Relaxed structures from a DFT study of these cases:
- the reaction Zr(PMe3)* + PMe3(g) → Zr(PMe3)2* at a top Zr atom (originally bonded to 6 F) on β-ZrF4(-111)
- the reaction Zr(PMe3)2* + 4 F* → Zr vacancy + ZrF4(PMe3)2(g) at a top Zr atom (originally bonded to 6 F) on β-ZrF4(-111)
- the reaction Zr* + 4 F* → Zr vacancy + ZrF4(g) at a top Zr atom (originally bonded to 6 F) on β-ZrF4(-111)
- the reaction Zr* + 4 F* + 2 PMe3(g) → Zr vacancy + ZrF4(PMe3)2(g) at a top Zr atom (originally bonded to 6 F) on β-ZrF4(-111)
- the etch reaction ZrF4(s) + 2 PMe3(g) → ZrF4(PMe3)2(g) of bulk ZrF4 (C2/c)
- a top Zr atom (originally bonded to 6 F) carrying 1 PMe3 on β-ZrF4(-111)
- a top Zr atom (originally bonded to 6 F) carrying 2 PMe3 on β-ZrF4(-111)

They can include metastable forms and reference structures, such as a clean host or a free molecule. Learned potentials proposed many of the starting structures, and made any amorphous part.

A slab (C6F108H18P2Zr27), relaxed in r2SCAN+rVV10 with the first 40 atoms held:
161
Lattice="12.5928 0 0 -5.6259 14.2797 0 0 0 30" pbc="T T F"
F 6.562 5.092 6
F 6.148 13.282 6.018
F -0.37 8.184 6.238
F 1.135 10.67 6.421
F 6.27 8.835 6.526
F -0.159 4.394 6.559
F 0.443 13.901 6.705
F 3.51 0.959 6.776
F 0.489 1.557 6.794
F 4.364 11.042 6.801
F -3.847 11.376 6.829
F 8.179 2.036 6.931
F 2.119 6.652 6.933
F -2.265 6.295 7.135
F 5.268 2.695 7.272
Zr 12.093 0.12 7.498
Zr 0.02 9.569 7.461
F -1.667 10.677 7.642
F 10.385 1.208 7.726
Zr 5.885 4.556 7.659
F 4.163 5.598 7.713
Zr 5.387 9.849 7.846
Zr 4.942 0.502 7.925
Zr -1.109 5.087 8.024
F 9.955 3.728 8.215
F 3.912 8.376 8.154
F -2.123 13.208 8.306
F -4.617 13.315 8.34
F 6.993 10.913 8.529
F 7.528 3.866 8.616
F 1.436 8.527 8.563
Zr -3.421 11.593 8.655
F 5.202 13.104 8.728
Zr 8.681 2.07 8.759
F 0.542 6.084 8.799
Zr 2.582 6.747 8.757
F -1.248 8.412 8.835
F 6.688 1.378 8.873
F 6.454 6.139 8.859
F 0.396 10.797 9.154
F 6.265 8.594 9.342
F -0.297 3.612 9.382
F -3.408 9.601 9.401
F 8.797 0.091 9.458
F -0.138 0.976 9.477
F 4.003 1.572 9.546
F 4.39 10.835 9.529
F 0.053 13.419 9.459
F 5.027 3.979 9.564
F 2.648 4.778 9.645
F -1.969 6.078 9.754
F 4.325 6.81 10.087
F 8.279 7.27 10.14
F 10.354 2.134 10.166
F -1.771 11.542 10.165
F 2.142 12.141 10.169
Zr -2.424 7.991 10.409
Zr 4.062 12.699 10.383
F 1.703 2.552 10.468
F -4.284 12.01 10.605
Zr 3.62 3.175 10.749
Zr 6.231 7.149 10.732
F 7.931 2.642 10.802
F 1.861 7.244 10.814
Zr 0.128 11.922 10.824
Zr -0.326 2.304 11.005
F -0.488 7.911 11.139
F 5.948 12.662 11.11
F 6.754 5.172 11.241
F 0.821 9.956 11.427
F 5.652 8.996 11.616
F 5.587 2.797 11.651
F -0.825 4.265 11.691
F -2.534 9.348 11.848
F -0.547 13.775 11.828
F 0.176 0.416 11.866
F 3.797 14.089 11.891
F 3.968 11.327 11.991
F 9.214 4.32 12.098
F 3.569 4.672 12.073
F -2.541 6.716 12.118
F 3.463 1.71 12.164
F 3.127 8.923 12.179
F -3.162 13.611 12.271
F 7.465 7.393 12.407
F 10.79 2.016 12.508
Zr 7.276 3.617 12.48
F 5.021 6.71 12.471
Zr 1.073 8.2 12.481
F -0.997 11.383 12.506
F 1.427 12.185 12.473
Zr 7.536 12.731 12.489
F 0.826 2.613 12.798
F -3.773 11.145 13.058
F -0.123 6.523 13.164
F 6.271 11.138 13.152
Zr -1.778 5.135 13.285
Zr 4.696 9.747 13.272
F 8.136 2.017 13.406
F 2.344 6.783 13.426
Zr 4.046 0.07 13.499
F -0.71 8.89 13.581
F 5.536 13.553 13.646
F 5.515 4.203 13.669
F 7.746 5.191 13.824
Zr 9.94 0.784 13.916
F 1.599 9.731 13.903
Zr 4.023 5.67 14.019
Zr -2.108 10.385 13.98
F 9.104 8.751 14.141
F 2.56 4.154 14.228
F 6.459 8.88 14.233
F 5.016 1.525 14.266
F -0.182 4.298 14.308
F -4.753 13.161 14.326
F 2.88 13.537 14.273
F 2.377 1.017 14.379
F 9.997 3.763 14.409
F -2.145 12.61 14.403
F 0.23 13.419 14.35
Zr 7.75 7.232 14.499
F 4.059 8.321 14.457
F 3.64 11.034 14.491
Zr 1.59 11.837 14.532
F 9.786 6.372 14.611
F 11.857 1.607 14.702
F 5.854 6.435 14.851
F -0.241 10.996 14.937
Zr 1.127 2.653 14.973
F 9.501 1.188 15.715
F 3.546 5.885 15.843
H -0.558 6.338 15.756
F -2.594 10.41 15.811
H 1.194 6.404 16.038
H 6.31 13.309 16.031
H -3.377 13.216 16.177
F 2.587 2.762 16.265
F 7.902 7.392 16.372
F 1.873 11.993 16.392
C 0.23 6.155 16.481
H 10.466 4.157 16.829
H 3.159 0.206 17.031
P 0.797 0.664 17.035
P 0.251 4.415 17.04
C 6.356 13.794 17.004
C -3.365 13.865 17.047
H 11.055 0.062 17.174
H 0.056 6.801 17.343
C -1.44 4.182 17.676
H 6.475 13.032 17.778
H -3.36 13.251 17.949
H 2.361 4.683 18.127
H 11.066 3.229 18.196
H -1.723 4.992 18.352
C 1.338 4.58 18.49
C 0.803 1.192 18.784
H 1.738 1.71 18.996
H -0.037 1.844 19.019
H 1.281 3.713 19.139
H 1.061 5.47 19.058
H 0.743 0.305 19.419

A slab (C6F108H18P2Zr27), relaxed in r2SCAN+rVV10 with the first 40 atoms held:
161
Lattice="12.5928 0 0 -5.6259 14.2797 0 0 0 30" pbc="T T F"
F 6.562 5.092 6
F 6.148 13.282 6.018
F -0.37 8.184 6.238
F 1.135 10.67 6.421
F 6.27 8.835 6.526
F -0.159 4.394 6.559
F 0.443 13.901 6.705
F 3.51 0.959 6.776
F 0.489 1.557 6.794
F 4.364 11.042 6.801
F -3.847 11.376 6.829
F 8.179 2.036 6.931
F 2.119 6.652 6.933
F -2.265 6.295 7.135
F 5.268 2.695 7.272
Zr 12.093 0.12 7.498
Zr 0.02 9.569 7.461
F -1.667 10.677 7.642
F 10.385 1.208 7.726
Zr 5.885 4.556 7.659
F 4.163 5.598 7.713
Zr 5.387 9.849 7.846
Zr 4.942 0.502 7.925
Zr -1.109 5.087 8.024
F 9.955 3.728 8.215
F 3.912 8.376 8.154
F -2.123 13.208 8.306
F -4.617 13.315 8.34
F 6.993 10.913 8.529
F 7.528 3.866 8.616
F 1.436 8.527 8.563
Zr -3.421 11.593 8.655
F 5.202 13.104 8.728
Zr 8.681 2.07 8.759
F 0.542 6.084 8.799
Zr 2.582 6.747 8.757
F -1.248 8.412 8.835
F 6.688 1.378 8.873
F 6.454 6.139 8.859
F 0.396 10.797 9.154
F 6.259 8.595 9.348
F -0.315 3.625 9.402
F -3.406 9.602 9.402
F 8.793 0.09 9.45
F -0.126 1.004 9.455
F 3.982 1.565 9.542
F 4.379 10.833 9.523
F 0.047 13.419 9.462
F 5.026 3.973 9.554
F 2.645 4.772 9.626
F -1.971 6.082 9.758
F 4.323 6.811 10.089
F 10.35 2.124 10.172
F 8.279 7.277 10.151
F -1.772 11.537 10.168
F 2.133 12.144 10.178
Zr -2.422 7.995 10.415
Zr 4.055 12.697 10.379
F 1.687 2.58 10.513
F -4.27 12.008 10.6
Zr 3.622 3.17 10.745
Zr 6.226 7.15 10.741
F 7.941 2.641 10.803
F 1.861 7.252 10.818
Zr 0.12 11.924 10.831
Zr -0.34 2.296 11.013
F 5.947 12.634 11.098
F 6.751 5.173 11.245
F -0.49 7.907 11.151
F 0.805 9.958 11.435
F 5.591 2.794 11.63
F 5.662 9.002 11.627
F -0.803 4.255 11.726
F 0.153 0.395 11.813
F -0.534 13.779 11.834
F -2.551 9.356 11.856
F 3.791 14.078 11.886
F 3.6 4.705 12.018
F 3.969 11.328 11.985
F 9.221 4.328 12.111
F -2.531 6.717 12.13
F 3.453 1.725 12.177
F 3.126 8.933 12.189
F -3.138 13.626 12.251
F 7.467 7.379 12.415
F 10.789 1.982 12.52
Zr 7.278 3.612 12.477
F 5.015 6.724 12.483
Zr 1.081 8.204 12.489
F -1.021 11.404 12.523
F 1.414 12.174 12.484
Zr 7.543 12.733 12.458
F 0.785 2.544 12.848
F -3.783 11.174 13.106
F -0.113 6.53 13.192
F 6.285 11.157 13.173
Zr -1.762 5.146 13.298
Zr 4.699 9.766 13.278
F 8.139 2.022 13.417
F 2.362 6.79 13.423
Zr 4.052 0.078 13.505
F -0.718 8.894 13.58
F 5.528 4.184 13.655
F 5.482 13.523 13.676
F 7.749 5.177 13.842
Zr 9.918 0.765 13.935
F 1.588 9.734 13.912
Zr 4.009 5.62 14.001
Zr -2.112 10.382 13.996
F 2.62 4.075 14.143
F 5.124 1.519 14.172
F 9.109 8.736 14.155
F 6.468 8.877 14.236
F -4.749 13.387 14.211
F -0.135 4.319 14.347
F 2.832 13.549 14.271
F 10.043 3.73 14.387
F -2.172 12.649 14.448
F 0.208 13.4 14.376
F 2.503 1.107 14.511
Zr 7.736 7.221 14.507
F 4.048 8.41 14.503
F 3.626 11.07 14.477
Zr 1.577 11.831 14.543
F 9.791 6.35 14.63
F 11.821 1.56 14.754
F 5.837 6.429 14.845
Zr 1.06 2.624 15.006
F -0.262 10.985 14.952
F 9.492 1.133 15.75
F 3.513 5.874 15.808
F -2.623 10.421 15.82
H -0.404 6.193 15.931
H 7.168 12.707 16.334
H -3.67 12.861 16.326
F 2.358 3.095 16.365
F 7.898 7.366 16.38
F 1.864 11.979 16.403
H 10.077 4.416 16.571
H 1.235 5.934 16.552
C 0.173 5.832 16.779
C -4.572 13.102 16.882
P 0.88 0.623 17.114
P -0.202 4.08 17.146
H 11.091 0.427 17.42
C 10.599 4.088 17.469
H -0.07 6.446 17.649
H 10.248 3.082 17.697
H 3.163 0.639 17.83
H -4.525 12.639 17.87
C 11.927 0.635 18.09
C 2.223 0.906 18.316
H 10.363 4.762 18.294
H 11.743 1.594 18.566
H 2.292 1.949 18.604
H 1.632 4.16 18.689
C 0.561 3.99 18.803
H 6.342 14.142 18.86
H 2.089 0.275 19.197
H 0.408 3.031 19.291
H 0.14 4.776 19.432

A slab (C6F108H18P2Zr27), relaxed in r2SCAN+rVV10 with the first 40 atoms held:
161
Lattice="12.5928 0 0 -5.6259 14.2797 0 0 0 30" pbc="T T F"
F 6.562 5.092 6
F 6.148 13.282 6.018
F -0.37 8.184 6.238
F 1.135 10.67 6.421
F 6.27 8.835 6.526
F -0.159 4.394 6.559
F 0.443 13.901 6.705
F 3.51 0.959 6.776
F 0.489 1.557 6.794
F 4.364 11.042 6.801
F -3.847 11.376 6.829
F 8.179 2.036 6.931
F 2.119 6.652 6.933
F -2.265 6.295 7.135
F 5.268 2.695 7.272
Zr 12.093 0.12 7.498
Zr 0.02 9.569 7.461
F -1.667 10.677 7.642
F 10.385 1.208 7.726
Zr 5.885 4.556 7.659
F 4.163 5.598 7.713
Zr 5.387 9.849 7.846
Zr 4.942 0.502 7.925
Zr -1.109 5.087 8.024
F 9.955 3.728 8.215
F 3.912 8.376 8.154
F -2.123 13.208 8.306
F -4.617 13.315 8.34
F 6.993 10.913 8.529
F 7.528 3.866 8.616
F 1.436 8.527 8.563
Zr -3.421 11.593 8.655
F 5.202 13.104 8.728
Zr 8.681 2.07 8.759
F 0.542 6.084 8.799
Zr 2.582 6.747 8.757
F -1.248 8.412 8.835
F 6.688 1.378 8.873
F 6.454 6.139 8.859
F 0.396 10.797 9.154
F -0.282 3.586 9.346
F 6.249 8.564 9.341
F -3.414 9.607 9.402
F 8.84 0.115 9.503
F -0.225 0.936 9.489
F 4.879 4.055 9.452
F 4.416 10.839 9.544
F 0.053 13.416 9.458
F 4.014 1.606 9.563
F 2.553 4.802 9.678
F -1.958 6.075 9.754
F 4.326 6.779 10.078
F 8.284 7.26 10.116
F 10.323 2.186 10.23
F -1.749 11.539 10.172
F 2.176 12.161 10.177
F 1.696 2.46 10.412
Zr -2.432 7.996 10.403
Zr 4.111 12.694 10.403
F -4.234 12.077 10.61
Zr 3.555 3.241 10.729
Zr 6.261 7.074 10.724
F 1.864 7.246 10.829
Zr 0.158 11.92 10.835
F 7.855 2.521 10.889
Zr -0.332 2.305 10.972
F -0.509 7.92 11.137
F 5.999 12.768 11.125
F 6.845 5.14 11.314
F 5.485 3.096 11.434
F 0.861 9.916 11.409
F 5.657 8.934 11.605
F -0.853 4.249 11.655
F 0.333 0.497 11.858
F -2.563 9.322 11.856
F -0.426 13.71 11.873
F 3.81 14.065 11.941
F 4.054 11.312 12.001
F -2.618 6.686 12.092
F 3.587 1.815 12.239
F 9.201 4.193 12.173
F 3.379 4.651 12.179
F 3.139 8.925 12.228
F 5.045 6.628 12.419
F 7.474 7.405 12.416
F -3.051 13.721 12.353
Zr 1.054 8.186 12.483
F -0.931 11.302 12.497
F 1.51 12.067 12.489
Zr -4.947 12.814 12.51
F 10.964 1.947 12.613
Zr 7.141 3.405 12.576
F 0.907 2.775 12.712
F -3.696 11.195 13.026
F -0.193 6.507 13.099
F 6.337 11.131 13.099
Zr -1.86 5.101 13.229
F 6.054 1.705 13.276
Zr 4.78 9.72 13.253
F 8.453 2.046 13.509
F 2.264 6.725 13.474
Zr 4.266 0.251 13.557
F -0.73 8.879 13.602
F 5.729 13.604 13.586
F 5.403 4.225 13.711
Zr 9.966 0.679 13.928
F 7.732 5.106 13.86
Zr 4.059 5.79 14.045
F 1.577 9.652 13.955
Zr -2.085 10.423 13.986
F 9.125 8.779 14.191
F 6.478 8.88 14.249
F 2.347 1.235 14.284
F -0.156 4.358 14.276
F 4.132 8.114 14.339
F -1.964 12.731 14.314
F 0.446 13.428 14.344
F 3.026 13.411 14.306
F -4.639 13.143 14.362
F 10.087 3.811 14.527
F 2.734 4.053 14.525
Zr 7.806 7.191 14.478
F 3.673 10.896 14.504
Zr 1.623 11.765 14.547
F 9.799 6.383 14.593
Zr 1.133 2.779 14.79
F -0.503 1.661 14.877
F 5.911 6.431 14.853
F -0.227 10.995 14.969
F 4.558 0.979 15.308
H -0.027 6.507 15.401
F 9.789 0.963 15.791
F -2.633 10.58 15.792
F 3.642 5.927 15.908
H 1.564 6.749 16.145
C 0.544 6.411 16.319
H -2.833 13.66 16.274
F 7.924 7.362 16.356
F 1.953 11.877 16.407
H 10.789 4.465 16.56
H -4.54 13.4 16.607
P 0.569 4.687 16.913
C -3.632 13.87 16.979
H 0.085 7.033 17.091
P 1.739 1.374 17.171
H 4.1 1.59 17.405
C -1.16 4.447 17.44
H -1.3 3.484 17.926
H 12.077 1.073 17.967
C 3.26 1.9 18.025
H -3.371 13.454 17.954
H -1.456 5.247 18.12
H 3.305 2.978 18.152
H 2.516 5.24 18.208
C 0.422 1.376 18.437
C 1.502 4.929 18.464
H 0.283 2.353 18.893
H 3.33 1.412 19
H 1.027 5.726 19.04
H 1.547 4.032 19.076
H 0.673 0.657 19.219

A slab (C6F108H18P2Zr27), relaxed in r2SCAN+rVV10 with the first 40 atoms held:
161
Lattice="12.5928 0 0 -5.6259 14.2797 0 0 0 30" pbc="T T F"
F 6.562 5.092 6
F 6.148 13.282 6.018
F -0.37 8.184 6.238
F 1.135 10.67 6.421
F 6.27 8.835 6.526
F -0.159 4.394 6.559
F 0.443 13.901 6.705
F 3.51 0.959 6.776
F 0.489 1.557 6.794
F 4.364 11.042 6.801
F -3.847 11.376 6.829
F 8.179 2.036 6.931
F 2.119 6.652 6.933
F -2.265 6.295 7.135
F 5.268 2.695 7.272
Zr 12.093 0.12 7.498
Zr 0.02 9.569 7.461
F -1.667 10.677 7.642
F 10.385 1.208 7.726
Zr 5.885 4.556 7.659
F 4.163 5.598 7.713
Zr 5.387 9.849 7.846
Zr 4.942 0.502 7.925
Zr -1.109 5.087 8.024
F 9.955 3.728 8.215
F 3.912 8.376 8.154
F -2.123 13.208 8.306
F -4.617 13.315 8.34
F 6.993 10.913 8.529
F 7.528 3.866 8.616
F 1.436 8.527 8.563
Zr -3.421 11.593 8.655
F 5.202 13.104 8.728
Zr 8.681 2.07 8.759
F 0.542 6.084 8.799
Zr 2.582 6.747 8.757
F -1.248 8.412 8.835
F 6.688 1.378 8.873
F 6.454 6.139 8.859
F 0.396 10.797 9.154
F -0.281 3.585 9.345
F 6.249 8.564 9.341
F -3.414 9.607 9.402
F 8.84 0.115 9.503
F -0.224 0.935 9.488
F 4.878 4.055 9.451
F 4.415 10.839 9.544
F 0.053 13.417 9.459
F 4.014 1.605 9.563
F 2.552 4.802 9.678
F -1.958 6.075 9.753
F 4.326 6.779 10.078
F 8.284 7.26 10.116
F 10.324 2.185 10.231
F -1.75 11.539 10.172
F 2.175 12.162 10.178
F 1.697 2.46 10.411
Zr -2.433 7.996 10.403
Zr 4.111 12.694 10.403
F -4.234 12.076 10.61
Zr 3.555 3.241 10.729
Zr 6.261 7.074 10.725
F 1.864 7.247 10.829
Zr 0.158 11.92 10.835
F 7.855 2.52 10.888
Zr -0.331 2.304 10.972
F -0.509 7.923 11.137
F 5.999 12.767 11.126
F 6.844 5.14 11.313
F 5.486 3.095 11.433
F 0.863 9.916 11.409
F 5.658 8.934 11.605
F -0.852 4.249 11.654
F 0.332 0.497 11.858
F -2.565 9.321 11.857
F -0.427 13.709 11.874
F 3.811 14.065 11.941
F 4.054 11.312 12.002
F -2.618 6.686 12.091
F 3.587 1.815 12.239
F 9.201 4.193 12.171
F 3.379 4.651 12.178
F 3.139 8.924 12.228
F 5.045 6.628 12.419
F 7.474 7.404 12.417
F -3.052 13.721 12.353
Zr 1.054 8.187 12.484
F -0.933 11.301 12.496
F 1.509 12.067 12.49
Zr -4.947 12.813 12.511
F 10.966 1.949 12.615
Zr 7.141 3.404 12.575
F 0.907 2.775 12.711
F -3.696 11.195 13.027
F -0.192 6.507 13.096
F 6.337 11.131 13.1
Zr -1.86 5.101 13.227
F 6.054 1.704 13.274
Zr 4.78 9.719 13.254
F 8.453 2.046 13.507
F 2.265 6.725 13.474
Zr 4.265 0.252 13.558
F -0.73 8.878 13.602
F 5.729 13.604 13.587
F 5.404 4.225 13.71
Zr 9.967 0.679 13.927
F 7.732 5.106 13.86
Zr 4.059 5.79 14.046
F 1.577 9.652 13.955
Zr -2.085 10.423 13.988
F 9.125 8.779 14.194
F 6.479 8.879 14.25
F 2.347 1.235 14.284
F -0.156 4.358 14.273
F 4.132 8.114 14.339
F -1.963 12.731 14.313
F 0.446 13.428 14.346
F 3.026 13.41 14.305
F -4.639 13.142 14.363
F 10.087 3.812 14.526
F 2.735 4.054 14.525
Zr 7.807 7.19 14.479
F 3.673 10.895 14.505
Zr 1.623 11.766 14.548
F 9.801 6.384 14.592
Zr 1.132 2.78 14.791
F -0.502 1.661 14.881
F 5.912 6.43 14.853
F -0.227 10.995 14.969
F 4.559 0.982 15.307
H -0.035 6.51 15.399
F 9.783 0.966 15.789
F -2.633 10.582 15.794
F 3.641 5.928 15.908
H 1.558 6.752 16.138
C 0.539 6.414 16.316
H -2.819 13.671 16.279
F 7.927 7.356 16.357
F 1.953 11.878 16.408
H 10.782 4.484 16.561
H -4.526 13.41 16.604
P 0.566 4.69 16.91
C -3.62 13.88 16.981
H 0.083 7.036 17.089
P 1.748 1.383 17.174
H 4.111 1.602 17.404
C -1.163 4.451 17.438
H -1.307 3.482 17.913
H 12.094 1.064 17.983
C 3.27 1.911 18.025
H -3.363 13.461 17.956
H -1.454 5.244 18.13
H 3.315 2.99 18.152
H 2.512 5.253 18.202
C 0.437 1.384 18.445
C 1.5 4.935 18.459
H 0.288 2.364 18.891
H 3.341 1.424 19
H 1.021 5.727 19.038
H 1.553 4.037 19.07
H 0.7 0.676 19.234
